Relaxed surfaces of Ta5H3 (P1)

Miller indices refer to the conventional cell with roughly a = 3.5 Å, b = 5.6 Å, c = 5.6 Å, alpha = 84.5°, beta = 72.3°, gamma = 72.7°. A slab's termination, or an adsorbate's site, needn't be the most stable one. Unless it was free, the lattice is the bulk crystal's, which may come from another functional.

A (112) slab with H added as an adsorbate (25 H and 40 Ta atoms), relaxed in r2SCAN with the first 32 atoms held:
65
Lattice="-3.9486 7.2432 0 -7.2784 -7.2432 0 0 0 23.9674" pbc="T T F"
H -7.028 -6.79 5.365
H -7.453 -3.898 5.354
H -5.364 0.454 5.365
H -5.788 3.345 5.354
Ta -7.19 0.55 6.333
Ta -1.577 0.55 6.333
Ta -7.6 3.484 6.345
Ta -1.987 3.484 6.345
Ta -6.254 -5.243 6.361
Ta -6.735 -2.38 6.409
Ta -9.769 -0.878 6.376
Ta -4.155 -0.878 6.376
Ta -4.589 2.001 6.361
Ta -5.071 4.863 6.409
H -7.398 0.013 8.105
H -1.785 0.013 8.105
Ta -7.807 -4.486 8.59
Ta -5.142 -3.038 8.605
Ta -8.276 -1.639 8.643
Ta -2.663 -1.639 8.643
Ta -5.569 -0.14 8.625
Ta -8.687 1.31 8.632
Ta -3.074 1.31 8.632
Ta -6.142 2.758 8.59
Ta -3.477 4.205 8.605
Ta -3.904 7.104 8.625
H -5.998 -4.629 9.234
H -6.448 -1.774 9.219
H -4.333 2.615 9.234
H -4.783 5.469 9.219
H -7.99 -5.039 10.459
H -6.325 2.204 10.459
Ta -9.657 -0.822 11.003
Ta -4.051 -0.823 11.005
Ta -7.208 0.602 11.034
Ta -1.593 0.594 11.025
Ta -7.583 3.522 11.044
Ta -1.97 3.515 11.047
Ta -6.17 -5.152 11.074
Ta -6.746 -2.268 11.059
Ta -4.507 2.087 11.078
Ta -5.072 4.954 11.059
H -7.042 -6.814 11.584
H -4.92 -2.439 11.634
H -5.388 0.425 11.593
H -3.244 4.823 11.629
Ta -7.708 -4.426 13.338
Ta -8.223 -1.545 13.344
Ta -2.589 -1.497 13.338
Ta -8.615 1.384 13.343
Ta -5.187 -3.001 13.397
Ta -5.665 -0.092 13.368
Ta -3.008 1.364 13.355
Ta -6.074 2.872 13.377
Ta -3.535 4.203 13.385
Ta -3.927 7.161 13.363
H -6.512 -5.802 14.328
H -10.042 -1.474 14.331
H -3.889 -0.175 14.252
H -7.452 -0.03 14.325
H -1.722 -0.011 14.312
H -4.204 2.618 14.346
H -5.398 4.439 14.331
H -7.016 -2.903 14.364
H -7.911 2.903 14.372

A (112) slab with H added as an adsorbate (25 H and 40 Ta atoms), relaxed in r2SCAN with the first 32 atoms held:
65
Lattice="-3.9486 7.2432 0 -7.2784 -7.2432 0 0 0 23.9674" pbc="T T F"
H -5.953 -4.585 7.108
H -6.37 -1.623 7.083
H -9.428 -0.191 7.138
H -3.815 -0.191 7.138
H -4.288 2.658 7.108
H -4.705 5.62 7.083
Ta -7.823 -4.539 8.074
Ta -5.129 -3.079 8.092
Ta -8.219 -1.493 8.095
Ta -2.605 -1.493 8.095
Ta -5.619 -0.122 8.097
Ta -8.666 1.367 8.118
Ta -3.053 1.367 8.118
Ta -6.158 2.704 8.074
Ta -3.464 4.164 8.092
Ta -3.954 7.121 8.097
H -6.993 -2.881 8.558
H -5.328 4.362 8.558
H -7.029 -6.798 9.844
H -4.914 -2.41 9.829
H -5.364 0.445 9.844
H -3.249 4.833 9.829
Ta -6.162 -5.175 10.403
Ta -6.735 -2.268 10.434
Ta -7.199 0.588 10.408
Ta -1.586 0.588 10.408
Ta -4.498 2.068 10.403
Ta -7.599 3.52 10.427
Ta -1.986 3.52 10.427
Ta -5.07 4.976 10.434
Ta -9.66 -0.823 10.459
Ta -4.046 -0.823 10.459
H -7.999 -5.062 11.073
H -6.332 2.18 11.068
H -5.983 -4.597 12.209
H -6.414 -1.711 12.217
H -4.327 2.655 12.201
H -4.759 5.531 12.216
Ta -8.259 -1.626 12.825
Ta -2.649 -1.608 12.825
Ta -8.677 1.326 12.842
Ta -3.071 1.342 12.844
Ta -7.789 -4.46 12.888
Ta -5.137 -3.019 12.863
Ta -5.559 -0.108 12.851
Ta -6.131 2.789 12.88
Ta -3.476 4.232 12.861
Ta -3.891 7.127 12.854
H -7.388 0.028 13.376
H -1.777 0.048 13.376
Ta -6.261 -5.272 15.101
Ta -6.692 -2.378 15.094
Ta -9.729 -0.883 15.095
Ta -4.145 -0.816 15.096
Ta -7.177 0.586 15.145
Ta -4.609 2.064 15.111
Ta -7.616 3.515 15.141
Ta -1.976 3.497 15.12
Ta -5.061 4.917 15.065
Ta -1.564 0.578 15.152
H -7.02 -6.811 16.116
H -7.435 -3.899 16.109
H -4.89 -2.366 16.101
H -5.349 0.505 16.107
H -5.795 3.413 16.132

A (112) slab with OH added as an adsorbate (25 H, 1 O and 40 Ta atoms), relaxed in r2SCAN with the first 32 atoms held:
66
Lattice="-3.9486 7.2432 0 -7.2784 -7.2432 0 0 0 23.9674" pbc="T T F"
H -7.028 -6.79 5.365
H -7.453 -3.898 5.354
H -5.364 0.454 5.365
H -5.788 3.345 5.354
Ta -7.19 0.55 6.333
Ta -1.577 0.55 6.333
Ta -7.6 3.484 6.345
Ta -1.987 3.484 6.345
Ta -6.254 -5.243 6.361
Ta -6.735 -2.38 6.409
Ta -9.769 -0.878 6.376
Ta -4.155 -0.878 6.376
Ta -4.589 2.001 6.361
Ta -5.071 4.863 6.409
H -7.398 0.013 8.105
H -1.785 0.013 8.105
Ta -7.807 -4.486 8.59
Ta -5.142 -3.038 8.605
Ta -8.276 -1.639 8.643
Ta -2.663 -1.639 8.643
Ta -5.569 -0.14 8.625
Ta -8.687 1.31 8.632
Ta -3.074 1.31 8.632
Ta -6.142 2.758 8.59
Ta -3.477 4.205 8.605
Ta -3.904 7.104 8.625
H -5.998 -4.629 9.234
H -6.448 -1.774 9.219
H -4.333 2.615 9.234
H -4.783 5.469 9.219
H -7.99 -5.039 10.459
H -6.325 2.204 10.459
Ta -9.66 -0.823 11.007
Ta -4.051 -0.823 10.991
Ta -7.201 0.603 11.02
Ta -7.588 3.517 11.04
Ta -1.977 3.51 11.05
Ta -6.182 -5.167 11.079
Ta -6.746 -2.272 11.055
Ta -1.588 0.587 11.052
Ta -4.503 2.096 11.068
Ta -5.07 4.976 11.067
H -7.044 -6.814 11.624
H -4.919 -2.429 11.596
H -5.377 0.439 11.563
H -3.24 4.809 11.624
Ta -7.715 -4.345 13.33
Ta -2.705 -1.574 13.326
Ta -8.199 -1.495 13.337
Ta -5.624 -0.071 13.332
Ta -8.594 1.379 13.341
Ta -6.016 2.874 13.345
Ta -5.208 -3.019 13.363
Ta -2.99 1.356 13.367
Ta -3.524 4.224 13.391
Ta -3.985 7.136 13.412
H -5.852 -4.613 14.324
H -7.052 -2.797 14.329
H -9.502 -0.01 14.287
H -7.335 -0.011 14.319
H -4.213 2.608 14.345
H -4.487 -1.453 14.358
H -5.495 4.415 14.383
H -3.54 5.692 14.619
O -1.859 -0.065 14.684
H -1.855 -0.124 15.643

A (112) slab with OH added as an adsorbate (25 H, 1 O and 40 Ta atoms), relaxed in r2SCAN with the first 32 atoms held:
66
Lattice="-3.9486 7.2432 0 -7.2784 -7.2432 0 0 0 23.9674" pbc="T T F"
H -5.953 -4.585 7.108
H -6.37 -1.623 7.083
H -9.428 -0.191 7.138
H -3.815 -0.191 7.138
H -4.288 2.658 7.108
H -4.705 5.62 7.083
Ta -7.823 -4.539 8.074
Ta -5.129 -3.079 8.092
Ta -8.219 -1.493 8.095
Ta -2.605 -1.493 8.095
Ta -5.619 -0.122 8.097
Ta -8.666 1.367 8.118
Ta -3.053 1.367 8.118
Ta -6.158 2.704 8.074
Ta -3.464 4.164 8.092
Ta -3.954 7.121 8.097
H -6.993 -2.881 8.558
H -5.328 4.362 8.558
H -7.029 -6.798 9.844
H -4.914 -2.41 9.829
H -5.364 0.445 9.844
H -3.249 4.833 9.829
Ta -6.162 -5.175 10.403
Ta -6.735 -2.268 10.434
Ta -7.199 0.588 10.408
Ta -1.586 0.588 10.408
Ta -4.498 2.068 10.403
Ta -7.599 3.52 10.427
Ta -1.986 3.52 10.427
Ta -5.07 4.976 10.434
Ta -9.66 -0.823 10.459
Ta -4.046 -0.823 10.459
H -7.996 -5.061 11.069
H -6.329 2.178 11.072
H -5.988 -4.588 12.202
H -6.419 -1.711 12.21
H -4.314 2.659 12.202
H -4.749 5.542 12.212
Ta -8.258 -1.611 12.826
Ta -2.645 -1.621 12.824
Ta -8.68 1.335 12.84
Ta -3.055 1.34 12.836
Ta -7.791 -4.449 12.876
Ta -5.139 -3.016 12.863
Ta -5.546 -0.123 12.857
Ta -6.122 2.788 12.883
Ta -3.475 4.241 12.875
Ta -3.899 7.141 12.86
H -7.378 0.043 13.345
H -1.776 0.031 13.417
Ta -6.247 -5.221 15.086
Ta -6.702 -2.382 15.106
Ta -4.086 -0.854 15.088
Ta -9.696 -0.779 15.109
Ta -7.146 0.531 15.132
Ta -4.608 1.983 15.086
Ta -2.021 3.536 15.133
Ta -5.076 4.889 15.107
Ta -1.533 0.691 15.159
Ta -7.601 3.502 15.151
H -5.492 -3.67 16.12
H -5.322 0.445 16.117
H -5.771 3.356 16.138
H -7.011 -6.73 16.152
O -3.232 4.903 16.407
H -3.229 4.873 17.369

A (112) slab (24 H and 40 Ta atoms), relaxed in r2SCAN with the first 32 atoms held:
64
Lattice="-3.9486 7.2432 0 -7.2784 -7.2432 0 0 0 23.9674" pbc="T T F"
H -7.028 -6.79 5.365
H -7.453 -3.898 5.354
H -5.364 0.454 5.365
H -5.788 3.345 5.354
Ta -7.19 0.55 6.333
Ta -1.577 0.55 6.333
Ta -7.6 3.484 6.345
Ta -1.987 3.484 6.345
Ta -6.254 -5.243 6.361
Ta -6.735 -2.38 6.409
Ta -9.769 -0.878 6.376
Ta -4.155 -0.878 6.376
Ta -4.589 2.001 6.361
Ta -5.071 4.863 6.409
H -7.398 0.013 8.105
H -1.785 0.013 8.105
Ta -7.807 -4.486 8.59
Ta -5.142 -3.038 8.605
Ta -8.276 -1.639 8.643
Ta -2.663 -1.639 8.643
Ta -5.569 -0.14 8.625
Ta -8.687 1.31 8.632
Ta -3.074 1.31 8.632
Ta -6.142 2.758 8.59
Ta -3.477 4.205 8.605
Ta -3.904 7.104 8.625
H -5.998 -4.629 9.234
H -6.448 -1.774 9.219
H -4.333 2.615 9.234
H -4.783 5.469 9.219
H -7.99 -5.039 10.459
H -6.325 2.204 10.459
Ta -9.658 -0.824 11.001
Ta -4.042 -0.832 10.997
Ta -7.211 0.602 11.028
Ta -1.591 0.589 11.037
Ta -7.6 3.511 11.047
Ta -1.972 3.509 11.042
Ta -6.172 -5.151 11.076
Ta -6.733 -2.282 11.062
Ta -4.501 2.085 11.081
Ta -5.088 4.961 11.066
H -5.381 0.415 11.537
H -7.043 -6.812 11.564
H -3.247 4.808 11.588
H -4.909 -2.429 11.669
Ta -7.717 -4.428 13.343
Ta -8.219 -1.573 13.342
Ta -5.621 -0.073 13.315
Ta -8.634 1.293 13.344
Ta -3.008 1.386 13.339
Ta -6.072 2.799 13.35
Ta -3.542 4.216 13.349
Ta -4.003 7.123 13.331
Ta -5.17 -3.054 13.428
Ta -2.602 -1.506 13.356
H -5.859 -4.669 14.325
H -3.275 -3.127 14.303
H -7.043 -2.864 14.33
H -4.501 -1.384 14.286
H -9.516 -0.242 14.259
H -7.357 -0.056 14.277
H -4.757 5.612 14.335
H -4.267 2.691 14.361

A (112) slab (24 H and 40 Ta atoms), relaxed in r2SCAN with the first 32 atoms held:
64
Lattice="-3.9486 7.2432 0 -7.2784 -7.2432 0 0 0 23.9674" pbc="T T F"
H -5.953 -4.585 7.108
H -6.37 -1.623 7.083
H -9.428 -0.191 7.138
H -3.815 -0.191 7.138
H -4.288 2.658 7.108
H -4.705 5.62 7.083
Ta -7.823 -4.539 8.074
Ta -5.129 -3.079 8.092
Ta -8.219 -1.493 8.095
Ta -2.605 -1.493 8.095
Ta -5.619 -0.122 8.097
Ta -8.666 1.367 8.118
Ta -3.053 1.367 8.118
Ta -6.158 2.704 8.074
Ta -3.464 4.164 8.092
Ta -3.954 7.121 8.097
H -6.993 -2.881 8.558
H -5.328 4.362 8.558
H -7.029 -6.798 9.844
H -4.914 -2.41 9.829
H -5.364 0.445 9.844
H -3.249 4.833 9.829
Ta -6.162 -5.175 10.403
Ta -6.735 -2.268 10.434
Ta -7.199 0.588 10.408
Ta -1.586 0.588 10.408
Ta -4.498 2.068 10.403
Ta -7.599 3.52 10.427
Ta -1.986 3.52 10.427
Ta -5.07 4.976 10.434
Ta -9.66 -0.823 10.459
Ta -4.046 -0.823 10.459
H -7.997 -5.061 11.071
H -6.33 2.179 11.072
H -5.981 -4.587 12.203
H -6.423 -1.712 12.215
H -4.321 2.65 12.202
H -4.759 5.545 12.209
Ta -8.266 -1.626 12.832
Ta -2.646 -1.617 12.829
Ta -8.68 1.33 12.834
Ta -3.06 1.339 12.839
Ta -7.786 -4.453 12.883
Ta -5.136 -3.013 12.868
Ta -5.552 -0.12 12.856
Ta -6.125 2.787 12.886
Ta -3.481 4.24 12.861
Ta -3.9 7.139 12.852
H -7.386 0.03 13.338
H -1.776 0.038 13.41
Ta -6.22 -5.235 15.084
Ta -6.708 -2.405 15.122
Ta -9.742 -0.854 15.098
Ta -4.119 -0.823 15.084
Ta -7.146 0.514 15.12
Ta -4.589 2.062 15.106
Ta -7.604 3.511 15.148
Ta -2.015 3.529 15.078
Ta -5.082 4.911 15.069
Ta -1.519 0.661 15.158
H -7 -6.767 16.119
H -5.487 -3.688 16.124
H -5.328 0.503 16.104
H -5.788 3.395 16.129

A (10-1) slab with N added as an adsorbate (24 H, 1 N and 40 Ta atoms), relaxed in r2SCAN with the first 33 atoms held:
65
Lattice="7.4084 0 0 -2.3888 10.9164 0 0 0 24.5696" pbc="T T F"
H 4.894 2.306 7.054
H 0.237 3.37 7.132
H 3.712 7.782 7.059
H -0.94 8.825 7.111
H 1.698 9.93 7.092
Ta 5.15 0.545 8.044
Ta 0.521 1.541 8.021
Ta -0.655 6.996 8.028
Ta 3.215 2.595 8.089
Ta 5.974 3.78 8.082
Ta 1.236 4.87 8.097
Ta 3.965 6.043 8.064
Ta 2.041 8.094 8.067
Ta 4.829 9.242 8.082
Ta 0.033 10.312 8.101
H 4.154 4.212 8.489
H 3.041 9.659 8.6
H -0.088 1.778 9.781
H 2.646 2.842 9.816
H -1.283 7.236 9.781
H 1.452 8.3 9.816
Ta 2.862 1.01 10.379
Ta 5.53 2.107 10.383
Ta 0.902 3.297 10.423
Ta -1.076 5.436 10.409
Ta 1.667 6.469 10.379
Ta 4.336 7.565 10.383
Ta -0.293 8.755 10.423
Ta -2.27 10.894 10.409
Ta 3.599 4.384 10.465
Ta 2.405 9.843 10.465
H 6.522 3.629 11.035
H 5.327 9.088 11.035
H 2.225 1.265 12.16
H 5.048 2.299 12.228
H 1.067 6.688 12.176
H 3.834 7.734 12.216
Ta 5.211 0.438 12.802
Ta 4.051 5.919 12.845
Ta -0.703 7.066 12.773
Ta 2.092 8.189 12.815
Ta 4.781 9.284 12.85
Ta 0.102 10.386 12.815
Ta 0.461 1.58 12.86
Ta 3.295 2.721 12.857
Ta 5.996 3.83 12.915
Ta 1.322 4.913 12.862
H 0.28 8.584 13.403
H 1.514 3.091 13.466
Ta 2.868 1.036 15.118
Ta 3.807 4.281 15.132
Ta -0.917 5.766 15.148
Ta 1.787 6.562 15.068
Ta 4.395 7.626 15.127
Ta 2.461 9.751 15.107
Ta -2.18 10.832 15.116
Ta 5.565 1.844 15.154
Ta 0.733 3.282 15.17
N 5.983 3.825 15.24
Ta -0.298 8.773 15.172
H 2.472 2.931 15.974
H -0.103 1.646 16.139
H 3.384 6.058 16.095
H 4.468 0.537 16.184
H -1.334 7.391 16.232

A (10-1) slab with N added as an adsorbate (24 H, 1 N and 40 Ta atoms), relaxed in r2SCAN with the first 33 atoms held:
65
Lattice="7.4084 0 0 -2.3888 10.9164 0 0 0 24.5696" pbc="T T F"
H 4.629 0.597 6.006
H -0.087 1.76 5.954
H 3.96 2.634 6.012
H 3.389 6.143 5.981
H -1.27 7.207 5.964
Ta 0.887 3.261 6.895
Ta 3.689 4.373 6.95
Ta -0.284 8.726 6.901
Ta 2.978 1.09 6.986
Ta 5.661 2.132 6.967
Ta -0.948 5.431 6.997
Ta 1.764 6.546 7.032
Ta 4.469 7.582 6.988
Ta 2.51 9.797 6.985
Ta -2.125 10.895 6.996
H 1.483 3.098 8.657
H 0.283 8.56 8.665
Ta 3.299 2.76 9.229
Ta 6.003 3.824 9.203
Ta 1.321 4.899 9.243
Ta 2.105 8.219 9.229
Ta 4.813 9.286 9.202
Ta 0.127 10.358 9.243
Ta 5.259 0.473 9.273
Ta 0.519 1.57 9.269
Ta 4.065 5.932 9.273
Ta -0.675 7.029 9.269
H 5.043 2.305 9.837
H 3.849 7.764 9.837
H 2.309 1.241 9.872
H 1.114 6.7 9.872
H 6.522 3.629 11.035
H 5.327 9.088 11.035
Ta 0.897 3.297 11.647
Ta 2.418 9.859 11.615
Ta 2.862 1.019 11.687
Ta 5.525 2.127 11.699
Ta 3.618 4.39 11.656
Ta -1.086 5.414 11.685
Ta 1.665 6.462 11.681
Ta 4.329 7.576 11.698
Ta -0.295 8.765 11.676
Ta -2.261 10.884 11.684
H 2.662 2.847 12.246
H -1.265 7.228 12.25
H -0.06 1.771 12.284
H 1.501 8.287 12.262
H 3.003 9.609 13.479
Ta 5.143 0.503 13.999
Ta 0.524 1.592 14.042
Ta 3.243 2.674 14.015
Ta 5.857 3.766 13.971
Ta 1.166 4.912 14.049
Ta 3.981 5.959 14
Ta 4.791 9.252 14.023
Ta 0 10.36 13.952
Ta -0.803 7.046 14.074
Ta 1.947 8.027 14.094
H 0.155 3.38 14.935
H 4.915 2.213 14.996
H 4.216 4.245 14.982
H 3.703 7.775 14.97
H -0.973 8.899 14.991
H 1.655 9.981 14.977
N 0.948 6.606 15.085

A (10-1) slab (24 H and 40 Ta atoms), relaxed in r2SCAN with the first 33 atoms held:
64
Lattice="7.4084 0 0 -2.3888 10.9164 0 0 0 24.5696" pbc="T T F"
H 4.894 2.306 7.054
H 0.237 3.37 7.132
H 3.712 7.782 7.059
H -0.94 8.825 7.111
H 1.698 9.93 7.092
Ta 5.15 0.545 8.044
Ta 0.521 1.541 8.021
Ta -0.655 6.996 8.028
Ta 3.215 2.595 8.089
Ta 5.974 3.78 8.082
Ta 1.236 4.87 8.097
Ta 3.965 6.043 8.064
Ta 2.041 8.094 8.067
Ta 4.829 9.242 8.082
Ta 0.033 10.312 8.101
H 4.154 4.212 8.489
H 3.041 9.659 8.6
H -0.088 1.778 9.781
H 2.646 2.842 9.816
H -1.283 7.236 9.781
H 1.452 8.3 9.816
Ta 2.862 1.01 10.379
Ta 5.53 2.107 10.383
Ta 0.902 3.297 10.423
Ta -1.076 5.436 10.409
Ta 1.667 6.469 10.379
Ta 4.336 7.565 10.383
Ta -0.293 8.755 10.423
Ta -2.27 10.894 10.409
Ta 3.599 4.384 10.465
Ta 2.405 9.843 10.465
H 6.522 3.629 11.035
H 5.327 9.088 11.035
H 2.251 1.258 12.169
H 5.024 2.288 12.217
H 1.051 6.713 12.165
H 3.824 7.747 12.213
Ta 5.229 0.47 12.85
Ta 0.48 1.57 12.84
Ta 3.295 2.741 12.843
Ta 1.302 4.922 12.833
Ta 4.037 5.931 12.837
Ta -0.718 7.031 12.839
Ta 2.092 8.194 12.833
Ta 0.112 10.379 12.829
Ta 5.979 3.827 12.873
Ta 4.788 9.281 12.871
H 1.466 3.109 13.381
H 0.269 8.571 13.4
Ta 1.735 6.546 15.045
Ta 2.955 1.083 15.085
Ta 5.669 2.133 15.098
Ta 3.661 4.348 15.139
Ta -0.99 5.424 15.099
Ta 4.441 7.588 15.101
Ta 2.479 9.813 15.114
Ta -2.171 10.881 15.093
Ta 0.905 3.237 15.162
Ta -0.299 8.731 15.168
H 4.59 0.678 16.107
H -0.098 1.755 16.136
H 2.616 2.858 16.119
H 3.358 6.145 16.11
H -1.294 7.215 16.121

A (112) slab with N added as an adsorbate (24 H, 1 N and 40 Ta atoms), relaxed in r2SCAN with the first 32 atoms held:
65
Lattice="-3.9486 7.2432 0 -7.2784 -7.2432 0 0 0 23.9674" pbc="T T F"
H -7.028 -6.79 5.365
H -7.453 -3.898 5.354
H -5.364 0.454 5.365
H -5.788 3.345 5.354
Ta -7.19 0.55 6.333
Ta -1.577 0.55 6.333
Ta -7.6 3.484 6.345
Ta -1.987 3.484 6.345
Ta -6.254 -5.243 6.361
Ta -6.735 -2.38 6.409
Ta -9.769 -0.878 6.376
Ta -4.155 -0.878 6.376
Ta -4.589 2.001 6.361
Ta -5.071 4.863 6.409
H -7.398 0.013 8.105
H -1.785 0.013 8.105
Ta -7.807 -4.486 8.59
Ta -5.142 -3.038 8.605
Ta -8.276 -1.639 8.643
Ta -2.663 -1.639 8.643
Ta -5.569 -0.14 8.625
Ta -8.687 1.31 8.632
Ta -3.074 1.31 8.632
Ta -6.142 2.758 8.59
Ta -3.477 4.205 8.605
Ta -3.904 7.104 8.625
H -5.998 -4.629 9.234
H -6.448 -1.774 9.219
H -4.333 2.615 9.234
H -4.783 5.469 9.219
H -7.99 -5.039 10.459
H -6.325 2.204 10.459
Ta -9.67 -0.831 11
Ta -4.057 -0.832 10.987
Ta -7.206 0.58 10.999
Ta -1.583 0.587 11.02
Ta -1.975 3.509 11.04
Ta -6.171 -5.161 11.09
Ta -6.725 -2.29 11.07
Ta -4.511 2.08 11.073
Ta -7.589 3.511 11.064
Ta -5.077 4.972 11.058
H -7.049 -6.81 11.632
H -5.378 0.43 11.598
H -3.254 4.798 11.622
H -4.902 -2.419 11.726
Ta -8.216 -1.57 13.314
Ta -8.554 1.258 13.342
Ta -2.962 1.397 13.306
Ta -6.024 2.822 13.342
Ta -7.764 -4.406 13.37
Ta -2.723 -1.568 13.386
Ta -5.569 -0.169 13.408
Ta -3.576 4.239 13.388
Ta -3.999 7.115 13.417
Ta -5.221 -3.216 13.467
N -4.512 -1.537 14.349
H -9.489 -0.128 14.263
H -7.352 -0.061 14.306
H -1.833 -0.018 14.292
H -4.202 2.595 14.328
H -5.459 4.368 14.322
H -5.911 -4.798 14.364
H -7.172 -2.875 14.422
H -3.667 5.689 14.647

A (112) slab with N added as an adsorbate (24 H, 1 N and 40 Ta atoms), relaxed in r2SCAN with the first 32 atoms held:
65
Lattice="-3.9486 7.2432 0 -7.2784 -7.2432 0 0 0 23.9674" pbc="T T F"
H -5.953 -4.585 7.108
H -6.37 -1.623 7.083
H -9.428 -0.191 7.138
H -3.815 -0.191 7.138
H -4.288 2.658 7.108
H -4.705 5.62 7.083
Ta -7.823 -4.539 8.074
Ta -5.129 -3.079 8.092
Ta -8.219 -1.493 8.095
Ta -2.605 -1.493 8.095
Ta -5.619 -0.122 8.097
Ta -8.666 1.367 8.118
Ta -3.053 1.367 8.118
Ta -6.158 2.704 8.074
Ta -3.464 4.164 8.092
Ta -3.954 7.121 8.097
H -6.993 -2.881 8.558
H -5.328 4.362 8.558
H -7.029 -6.798 9.844
H -4.914 -2.41 9.829
H -5.364 0.445 9.844
H -3.249 4.833 9.829
Ta -6.162 -5.175 10.403
Ta -6.735 -2.268 10.434
Ta -7.199 0.588 10.408
Ta -1.586 0.588 10.408
Ta -4.498 2.068 10.403
Ta -7.599 3.52 10.427
Ta -1.986 3.52 10.427
Ta -5.07 4.976 10.434
Ta -9.66 -0.823 10.459
Ta -4.046 -0.823 10.459
H -7.996 -5.064 11.062
H -6.331 2.187 11.085
H -5.995 -4.609 12.219
H -6.421 -1.744 12.225
H -4.34 2.653 12.211
H -4.755 5.522 12.222
Ta -8.265 -1.623 12.825
Ta -2.652 -1.624 12.79
Ta -5.57 -0.131 12.822
Ta -3.081 1.323 12.833
Ta -7.817 -4.458 12.875
Ta -5.14 -3.024 12.893
Ta -8.685 1.321 12.857
Ta -6.133 2.768 12.912
Ta -3.467 4.224 12.852
Ta -3.899 7.119 12.869
H -7.382 0.024 13.381
H -1.791 0.026 13.354
Ta -6.374 -5.216 15.118
Ta -6.768 -2.383 15.061
Ta -9.739 -0.811 15.11
Ta -1.553 0.587 15.12
Ta -4.547 1.945 15.097
Ta -4.07 -0.995 15.175
Ta -7.055 0.489 15.161
Ta -7.725 3.243 15.201
Ta -2.075 3.514 15.153
Ta -5.133 4.826 15.176
H -7.06 -6.77 16.147
H -7.536 -3.864 16.133
N -2.971 -2.393 16.08
H -5.257 0.38 16.125
H -3.87 3.522 16.123

A (112) slab (24 H and 40 Ta atoms), relaxed in r2SCAN with the first 32 atoms held:
64
Lattice="-3.9486 7.2432 0 -7.2784 -7.2432 0 0 0 23.9674" pbc="T T F"
H -7.028 -6.79 5.365
H -7.453 -3.898 5.354
H -5.364 0.454 5.365
H -5.788 3.345 5.354
Ta -7.19 0.55 6.333
Ta -1.577 0.55 6.333
Ta -7.6 3.484 6.345
Ta -1.987 3.484 6.345
Ta -6.254 -5.243 6.361
Ta -6.735 -2.38 6.409
Ta -9.769 -0.878 6.376
Ta -4.155 -0.878 6.376
Ta -4.589 2.001 6.361
Ta -5.071 4.863 6.409
H -7.398 0.013 8.105
H -1.785 0.013 8.105
Ta -7.807 -4.486 8.59
Ta -5.142 -3.038 8.605
Ta -8.276 -1.639 8.643
Ta -2.663 -1.639 8.643
Ta -5.569 -0.14 8.625
Ta -8.687 1.31 8.632
Ta -3.074 1.31 8.632
Ta -6.142 2.758 8.59
Ta -3.477 4.205 8.605
Ta -3.904 7.104 8.625
H -5.998 -4.629 9.234
H -6.448 -1.774 9.219
H -4.333 2.615 9.234
H -4.783 5.469 9.219
H -7.99 -5.039 10.459
H -6.325 2.204 10.459
Ta -9.655 -0.819 11.01
Ta -4.051 -0.819 11.01
Ta -7.204 0.604 11.043
Ta -1.586 0.591 11.024
Ta -7.583 3.52 11.038
Ta -1.972 3.513 11.048
Ta -6.17 -5.151 11.073
Ta -6.748 -2.268 11.056
Ta -4.503 2.085 11.072
Ta -5.068 4.949 11.062
H -7.038 -6.813 11.593
H -4.923 -2.442 11.624
H -5.384 0.43 11.597
H -3.24 4.819 11.641
Ta -7.704 -4.419 13.33
Ta -8.212 -1.534 13.342
Ta -2.58 -1.519 13.299
Ta -2.999 1.326 13.35
Ta -8.616 1.409 13.343
Ta -5.175 -2.976 13.394
Ta -5.638 -0.101 13.367
Ta -6.061 2.86 13.366
Ta -3.522 4.189 13.393
Ta -3.935 7.157 13.368
H -6.517 -5.8 14.328
H -10.036 -1.476 14.332
H -7.448 -0.006 14.317
H -1.781 -0.033 14.325
H -4.211 2.585 14.335
H -5.374 4.436 14.32
H -7.015 -2.887 14.36
H -7.881 2.921 14.37

A (10-1) slab with H added as an adsorbate (19 H and 30 Ta atoms), relaxed in RPBE with the first 28 atoms held:
49
Lattice="7.4773 0 0 -2.3983 11.0274 0 0 0 21.0423" pbc="T T F"
H 2.539 2.891 5.938
H 1.339 8.406 5.927
H -0.197 1.688 5.973
H 6.63 3.739 5.982
H -1.387 7.209 5.978
H 5.433 9.259 5.984
Ta 3.522 4.4 6.889
Ta 2.324 9.906 6.891
Ta 2.88 1.08 6.979
Ta 5.626 2.18 6.97
Ta 0.853 3.238 6.959
Ta -1.11 5.48 6.954
Ta 1.679 6.596 6.965
Ta 4.427 7.687 6.975
Ta -0.341 8.753 6.958
Ta -2.309 10.992 6.956
H 4.163 4.209 8.64
H 2.964 9.722 8.64
Ta 1.217 4.973 9.212
Ta 0.018 10.486 9.212
Ta 5.176 0.52 9.27
Ta 0.467 1.56 9.301
Ta 3.161 2.668 9.296
Ta 5.971 3.875 9.256
Ta 3.977 6.034 9.27
Ta -0.732 7.074 9.301
Ta 1.962 8.182 9.296
Ta 4.772 9.389 9.256
H 4.987 2.331 9.892
H 0.281 3.405 9.891
H 3.789 7.852 9.91
H -0.927 8.922 9.864
Ta 2.782 1.033 11.617
Ta 3.541 4.397 11.574
Ta 6.277 5.463 11.591
Ta 1.58 6.53 11.613
Ta -0.304 8.723 11.636
Ta 2.373 9.901 11.649
Ta -2.35 10.995 11.603
Ta 5.549 2.172 11.661
Ta 0.903 3.233 11.662
Ta 4.41 7.667 11.668
H 0.57 10.281 12.529
H 4.516 0.758 12.612
H 5.224 3.986 12.596
H 4.075 9.501 12.603
H 1.134 1.427 12.651
H 1.894 4.748 12.652
H 1.334 8.246 12.658
